Relaxed structures from a DFT study of an O vacancy near the interface of orthorhombic Hf0.5Zr0.5O2(100) on amorphous SiO2

They can include metastable forms and reference structures, such as a clean host or a free molecule. Learned potentials proposed many of the starting structures, and made any amorphous part.

A periodic cell (Hf50O347Si74Zr50, charge +1, net moment 1 μB), relaxed in HSE06:
521
Lattice="11.3553 11.343 0 -11.2586 11.343 0 0 0 25.8547" pbc="T T T"
O -1.61 7.973 0.009
O -1.565 19.326 0.02
O 2.888 5.998 0.148
O -0.104 10.25 0.053
O -0.055 21.599 0.064
O -6.349 7.65 0.241
O 4.962 7.652 0.243
O -4.509 12.409 0.176
O 6.798 12.408 0.173
O 2.93 17.34 0.161
O 0.358 6.778 0.309
O -4.033 8.846 0.256
O 7.274 8.851 0.268
O -1.94 13.236 0.29
O 9.366 13.223 0.281
O 0.396 18.123 0.321
O -8.853 10.922 0.383
O 2.455 10.917 0.376
O -6.35 15.481 0.403
O 4.957 15.48 0.408
Hf 1.144 16.311 0.941
Zr -2.185 4.117 0.954
Hf 1.106 4.975 0.956
Hf 3.564 9.288 1.047
Zr -8.845 13.174 0.963
Zr 2.467 13.173 0.955
Zr -2.141 15.469 0.953
Hf -7.745 9.291 1.054
Zr -0.011 8.586 1.198
Zr 0.037 19.934 1.208
Zr 4.65 5.84 1.294
Zr -4.472 10.689 1.28
Zr 6.837 10.695 1.283
Zr 4.699 17.183 1.299
Hf -3.076 7.394 1.398
Hf -0.791 11.945 1.433
Hf 10.511 11.945 1.447
Hf -5.341 14.128 1.36
Hf 5.972 14.126 1.361
Hf -3.028 18.742 1.407
O -2.514 10.752 1.75
O 8.792 10.75 1.762
O -7.016 12.971 1.794
O 4.297 12.964 1.786
O -0.346 15.064 1.846
O -0.393 3.718 1.857
O -4.715 6.208 1.875
O 1.863 8.46 1.881
O -4.668 17.554 1.875
O 1.909 19.81 1.894
O -5.991 10.103 2.405
O 5.325 10.097 2.411
O -3.572 14.679 2.43
O 7.741 14.674 2.433
O 2.069 14.758 2.44
O 0.927 1.097 2.476
O 2.017 3.407 2.452
O 0.981 12.443 2.455
O -2.419 5.614 2.598
O 3.193 5.591 2.643
O -1.404 7.935 2.557
O -2.371 16.961 2.596
O -1.352 19.279 2.567
O -7.153 7.93 2.666
O 4.156 7.927 2.669
O -0.273 10.233 2.686
O -4.78 12.374 2.742
O 3.262 16.941 2.665
O -0.229 21.577 2.707
O 6.53 12.374 2.751
O 0.702 6.166 2.937
O 0.759 17.509 2.942
O -3.822 8.704 2.952
O 7.492 8.694 2.972
O -8.295 10.764 3.049
O 3.019 10.761 3.031
O -5.968 15.404 2.999
O 5.347 15.396 3.004
O -1.512 1.638 3.113
O -1.461 12.981 3.101
Zr 0.257 2.853 3.622
Zr 2.419 7.335 3.609
Zr -6.664 11.865 3.614
Zr 4.644 11.861 3.611
Zr 0.309 14.205 3.611
Zr -4.201 16.473 3.65
Zr 2.468 18.68 3.617
Zr -4.248 5.124 3.653
Zr -2.043 9.707 3.71
Zr 9.266 9.7 3.731
Hf 3.429 4.09 4.012
Hf -1.003 6.309 4.019
Hf -5.658 8.604 3.959
Hf 5.653 8.604 3.966
Hf -10.05 10.89 3.997
Hf 1.26 10.895 3.974
Hf -3.303 13.166 4.008
Hf 8.003 13.163 4.026
Hf 3.483 15.434 4.018
Hf -0.949 17.655 4.019
O -0.949 4.256 4.543
O 5.841 6.55 4.481
O -5.461 6.55 4.481
O 1.265 8.809 4.501
O -3.199 11.118 4.524
O 8.115 11.115 4.538
O -7.746 13.349 4.478
O 3.571 13.348 4.468
O -0.906 15.603 4.521
O 1.316 20.153 4.519
O -1.729 8.107 5.048
O -6.239 10.356 5.024
O 5.076 10.36 5.032
O 0.57 12.64 5.017
O 0.516 1.295 5.057
O 2.76 5.829 5.106
O -3.954 14.915 5.053
O 7.362 14.913 5.062
O 2.813 17.174 5.125
O -1.678 19.449 5.062
O 1.682 3.567 5.234
O -2.824 5.834 5.235
O 1.74 14.909 5.233
O -2.784 17.184 5.23
O -7.345 8.091 5.274
O 3.964 8.094 5.281
O -0.587 10.394 5.255
O 6.257 12.65 5.349
O -5.065 12.651 5.328
O -0.531 21.729 5.295
O 0.193 6.553 5.72
O -4.329 8.84 5.659
O 6.978 8.843 5.675
O -8.828 11.111 5.733
O 2.486 11.108 5.711
O -2.077 13.395 5.742
O -6.56 15.626 5.71
O 4.749 15.625 5.712
O 0.243 17.894 5.72
O 9.236 13.379 5.766
Zr 0.081 8.652 6.249
Zr -2.188 4.089 6.301
Zr 4.576 6.355 6.276
Zr -4.458 10.903 6.274
Zr 6.867 10.901 6.293
Zr -8.943 13.161 6.28
Zr 2.37 13.158 6.274
Zr -2.143 15.445 6.29
Zr 4.63 17.699 6.282
Zr 0.131 19.984 6.283
Hf -3.191 7.445 6.581
Hf -7.664 9.689 6.614
Hf 3.667 9.704 6.61
Hf -0.887 11.998 6.583
Hf 10.422 11.979 6.628
Hf -5.381 14.236 6.643
Hf -3.135 18.792 6.596
Hf 1.368 5.154 6.654
Hf 5.917 14.239 6.66
Hf 1.424 16.5 6.656
O -4.872 6.261 7.121
O 1.928 8.593 7.126
O -4.842 17.622 7.135
O 1.974 19.913 7.142
O -0.366 4.018 7.219
O -2.633 10.882 7.159
O 8.687 10.855 7.187
O -7.124 13.136 7.195
O 4.188 13.124 7.197
O -0.307 15.361 7.164
O -1.417 7.99 7.627
O -5.913 10.261 7.639
O 0.874 12.506 7.571
O -1.368 19.328 7.643
O 0.837 1.16 7.651
O 3.145 5.694 7.666
O 5.416 10.264 7.661
O -3.623 14.811 7.71
O 7.683 14.8 7.72
O 3.203 17.026 7.696
O -0.273 10.245 7.797
O -2.487 17.065 7.848
O 1.996 3.417 7.91
O -2.523 5.707 7.867
O -7.032 7.999 7.879
O 4.264 8.027 7.903
O 2.046 14.763 7.939
O -0.217 21.592 7.871
O -4.738 12.53 7.96
O 6.574 12.536 7.985
O -3.79 8.616 8.308
O 7.51 8.582 8.35
O 0.814 17.647 8.346
O -1.527 1.809 8.428
O 0.765 6.313 8.352
O -8.253 10.831 8.388
O 3.078 10.866 8.36
O -1.476 13.129 8.408
O -5.978 15.328 8.414
O 5.311 15.334 8.423
Zr 0.206 2.863 8.935
Zr -4.361 5.235 8.914
Zr 2.492 7.485 8.859
Zr -2.09 9.794 8.854
Zr 9.217 9.753 8.91
Zr -6.525 11.996 8.947
Zr 0.231 14.264 8.93
Zr -4.314 16.616 8.918
Zr 2.556 18.8 8.885
Zr 4.801 12.002 8.955
Hf 1.219 10.875 9.105
Hf -1.112 6.515 9.162
Hf -10.086 10.859 9.207
Hf -1.048 17.792 9.174
Hf 3.485 3.992 9.302
Hf -5.599 8.728 9.283
Hf 5.697 8.721 9.328
Hf -3.324 13.303 9.314
Hf 7.984 13.284 9.349
Hf 3.485 15.405 9.349
O 1.218 8.826 9.633
O -5.57 6.641 9.697
O 5.662 6.625 9.736
O 1.279 20.149 9.675
O -0.925 15.736 9.817
O 8.287 11.305 9.938
O -0.739 4.479 9.979
O -3.018 11.31 9.959
O -7.737 13.296 9.969
O 3.618 13.338 10.021
O 0.734 12.62 10.068
O 0.548 1.224 10.229
O 2.746 5.816 10.194
O -1.744 8.234 10.211
O -6.131 10.492 10.23
O -1.65 19.508 10.232
O -0.596 10.466 10.323
O 5.166 10.501 10.257
O 2.804 17.193 10.257
O -2.831 5.979 10.411
O -3.947 15.089 10.388
O 7.413 15.077 10.415
O -2.844 17.35 10.407
O -0.554 21.718 10.419
O 1.663 3.475 10.53
O -7.403 8.221 10.563
O 3.892 8.223 10.647
O -5.055 12.83 10.599
O 6.277 12.837 10.637
O 1.681 14.92 10.626
O 0.007 6.722 10.982
O -4.303 8.971 10.953
O 7.027 8.979 10.973
O 4.753 15.679 11.043
O 0.068 17.927 11.019
O -2.052 2.286 11.14
O 2.208 10.886 11.079
O -2.107 13.596 11.112
O -6.636 15.653 11.069
O -9.034 10.884 11.182
Hf 1.128 5.204 11.397
Zr 0.12 8.791 11.427
Zr 4.526 17.771 11.449
Zr 0.178 20.004 11.448
Zr -2.224 4.306 11.518
Zr 4.402 6.397 11.494
Zr 2.223 12.923 11.497
Zr -2.195 15.66 11.481
Hf -1.314 11.801 11.648
Zr -9.081 12.917 11.624
Zr -4.579 10.986 11.659
Zr 6.761 10.991 11.691
Hf 10.125 11.83 11.679
Hf -3.075 7.589 11.825
Hf 1.297 16.628 11.845
Hf -3.049 18.924 11.873
Hf -5.269 14.398 12.051
Hf 5.97 14.399 12.1
O -4.894 17.663 12.15
O -4.899 6.387 12.163
O 1.767 8.421 12.315
Hf -7.952 9.512 12.345
Hf 3.295 9.65 12.334
O 1.86 19.605 12.307
O 8.481 11.214 12.549
O -0.379 15.356 12.499
O -0.31 4.156 12.568
O -2.87 11.142 12.578
O 0.305 12.852 12.56
O 2.412 5.902 12.805
O 3.065 17.178 12.829
O -1.422 8.232 12.858
O -0.391 10.399 12.939
O 3.467 12.11 12.949
O -1.408 19.72 12.857
O -2.498 5.819 13.005
O -2.436 17.185 12.994
O 5.216 10.32 13.115
O -6.133 10.411 13.081
O -7.795 12.347 13.061
O -5.157 12.615 13.092
O 6.076 12.594 13.113
O -0.266 21.893 13.056
O -6.67 7.747 13.194
O -3.681 15.128 13.191
O 7.519 15.168 13.228
O 4.542 7.449 13.326
O 1.949 14.593 13.256
O 1.963 3.259 13.351
Si 0.326 14.222 13.392
O -3.999 8.293 13.535
O -6.608 14.717 13.51
O 4.543 14.693 13.525
Si 6.092 7.089 13.616
Si -5.18 7.248 13.578
O 7.225 8.197 13.57
Si 4.834 11.779 13.791
Si -6.431 11.866 13.795
O 0.861 17.177 13.771
Si 0.466 3.759 13.929
Si -1.026 9.339 14.004
Si -0.926 20.765 14.036
Si -3.478 5.167 14.151
O -8.582 9.85 14.207
Si -3.346 16.455 14.151
O 2.752 9.777 14.272
Si 2.331 17.465 14.324
Si 3.329 3.479 14.36
Si 3.208 14.833 14.377
Si 2.199 5.972 14.452
O -4.8 6.03 14.623
O -4.706 17.232 14.633
O -0.245 2.552 14.67
O 0.767 5.165 14.668
O 0.244 8.775 14.802
O -0.209 14.015 14.847
O 0.34 20.111 14.784
O 3.292 4.947 15.031
O -2.161 9.628 15.117
O 2.286 7.34 15.241
Si 1.808 8.896 15.214
O 9.189 9.65 15.154
O 2.964 16.221 15.154
O 2.544 18.78 15.21
Si 1.904 20.277 15.194
O -6.427 12.025 15.421
O 4.797 11.984 15.409
O -2.576 4.986 15.479
O 2.908 13.672 15.462
O -8.287 13.757 15.522
O -2.456 16.305 15.483
O -10.933 11.634 15.98
O 0.415 11.634 15.98
Si -0.271 1.776 16.101
Si -0.166 13.119 16.191
O -1.849 7.375 16.449
Si 4.137 13.142 16.368
Si -7.067 13.173 16.404
O -1.733 18.707 16.44
O 9.528 12.991 16.496
O 5.097 14.455 16.534
Si -2.155 8.967 16.614
O -1.712 12.946 16.609
O -6.094 14.47 16.57
Si -2.049 20.292 16.633
O 1.706 9.509 16.731
Si -1.804 17.121 16.739
O 1.805 20.9 16.705
Si -1.934 5.795 16.75
O -0.536 5.078 17.128
O -0.402 16.391 17.091
O 0.517 2.705 17.166
Si 0.493 10.493 17.156
Si 0.576 21.851 17.16
O 0.641 14.002 17.276
O 7.525 14.401 17.343
O 7.789 9.134 17.435
O -3.579 9.159 17.413
O -0.925 9.707 17.379
O -3.692 14.413 17.414
O -0.817 21.03 17.404
Si 8.753 13.5 17.817
Si -5.158 14.914 17.809
Si 6.057 14.887 17.764
O -7.524 12.733 17.897
O 3.692 12.718 17.872
Si -2.481 13.502 17.908
Si -0.224 3.812 18.097
O -2.754 5.56 18.096
Si -0.109 15.163 18.122
O -2.604 16.919 18.11
O -5.13 16.492 18.189
O 6.082 16.461 18.168
O -10.48 11.363 18.505
O 0.757 11.353 18.506
O 8.208 12.232 18.633
O -1.553 3.06 18.666
O -3.047 12.244 18.723
O -1.436 14.433 18.73
Si -4.268 8.913 18.889
Si 7.094 8.904 18.909
Si -4.036 5.797 19.008
O 5.586 14.038 19.049
Si -3.884 17.152 19.031
O -5.656 14.076 19.094
O 5.481 9.026 19.192
O -5.872 9.075 19.202
O 0.688 4.262 19.326
O -4.059 7.371 19.268
O 7.358 7.379 19.325
Si 4.264 13.161 19.345
O 0.787 15.661 19.338
Si -6.966 13.178 19.375
O 1.286 6.835 19.667
O 1.349 18.237 19.697
O -3.525 9.928 19.901
O 7.791 9.964 19.909
O 0.634 9.331 19.98
Si 0.321 10.895 19.996
Si -2.782 11.349 20.033
Si 8.517 11.399 19.978
O 0.636 20.714 20.034
Si 0.374 22.287 19.987
O 4.7 11.842 20.138
O 10.08 11.211 20.161
O -6.53 11.862 20.171
O -1.229 11.112 20.257
O -3.867 5.063 20.428
Si 1.17 5.378 20.364
O 3.115 8.633 20.418
O -7.93 13.989 20.407
O 3.324 13.993 20.387
O -3.76 16.4 20.449
Si 1.243 16.774 20.382
Si 1.569 8.174 20.537
O -8.221 8.719 20.454
Si -6.618 8.792 20.635
Si 4.713 8.754 20.617
Si 1.599 19.573 20.577
O 2.637 5.061 20.923
O 2.708 16.444 20.938
O 1.09 11.712 21.138
O -10.243 11.76 21.15
O 8.032 12.264 21.226
O -6.162 15.706 21.241
O 5.132 15.654 21.234
O -3.295 12.187 21.287
Si 3.589 3.891 21.446
O -6.102 7.441 21.366
O 5.249 7.424 21.37
Si 3.613 15.225 21.435
O 0.195 5.481 21.659
O -6.239 9.926 21.732
O 5.059 9.912 21.698
Si 4.733 11.481 21.719
Si -4.652 15.948 21.715
Si 6.628 15.945 21.712
O 0.254 16.858 21.666
Si -6.562 11.495 21.752
O 1.034 7.918 22.05
O 1.081 19.295 22.09
O -4.024 14.577 22.267
O 7.284 14.596 22.282
O 3.329 11.745 22.415
O -7.989 11.754 22.401
Si 7.294 12.998 22.422
O 5.81 12.377 22.52
Si -4.016 12.985 22.45
Si -9.561 11.981 22.58
Si 1.752 11.954 22.574
O -5.508 12.389 22.585
O -4.809 5.756 22.845
Si 0.456 6.6 22.812
Si 0.498 17.966 22.83
Si -5.832 7.012 22.905
Si 5.504 7.003 22.912
O -4.724 17.094 22.862
O 3.372 3.651 23.04
O 3.391 14.986 23.027
O 1.395 2.114 23.171
O 1.431 13.43 23.16
O -0.893 6.74 23.683
O 4.122 6.67 23.665
O -10.078 10.911 23.693
O 1.234 10.886 23.687
O 4.15 18.019 23.669
O -0.857 18.102 23.69
O 1.637 6.227 23.834
O -5.12 8.204 23.762
O 6.202 8.204 23.769
O -3.157 12.733 23.803
O 8.133 12.724 23.786
O 1.669 17.576 23.856
Si 2.505 2.838 24.145
Si 2.535 14.167 24.133
Si 2.847 6.938 24.657
Si 2.885 18.284 24.671
O -7.954 13.074 24.989
O 3.347 13.072 24.98
O 2.691 8.464 25.161
O 2.729 19.81 25.175
Si -1.101 6.432 25.276
Si -5.414 8.672 25.26
Si 5.898 8.675 25.264
Si -10.163 11.092 25.279
Si 1.146 11.083 25.27
Si -3.318 13.246 25.297
Si 7.988 13.24 25.284
Si -1.062 17.787 25.281
O 1.87 3.572 25.504
O -0.612 4.792 25.544
O 1.905 14.91 25.489
O -0.574 16.142 25.535
O -6.084 10.097 25.643
O 5.225 10.099 25.644
O -3.808 14.746 25.654
O 7.504 14.741 25.65
O 0.593 1.213 25.804
O -2.649 5.888 25.835
O 0.644 12.549 25.789
O -2.608 17.242 25.837
